Relaxed crystal structures

Ba6ZrS8 (Fm-3m), relaxed in r2SCAN+rVV10:
{"group": "Fm-3m", "cell": {"a": 12.527}, "sites": [["Ba", "24d", 0, 0.25, 0.25], ["Zr", "4a", 0, 0, 0], ["S", "8c", 0.25, 0.25, 0.25], ["S", "24e", 0.2103, 0, 0]]}

CsSm5Te8 (C2/m), relaxed in r2SCAN+rVV10:
{"group": "C2/m", "cell": {"a": 22.933, "b": 4.475, "c": 10.853, "beta": 103.4}, "sites": [["Cs", "2a", 0, 0, 0], ["Sm", "2d", 0, 0.5, 0.5], ["Sm", "4i", 0.1554, 0, 0.4609], ["Sm", "4i", 0.2031, 0, 0.8455], ["Te", "4i", 0.0757, 0, 0.6612], ["Te", "4i", 0.269, 0, 0.3484], ["Te", "4i", 0.335, 0, -0.0038], ["Te", "4i", 0.4178, 0, 0.6951]]}
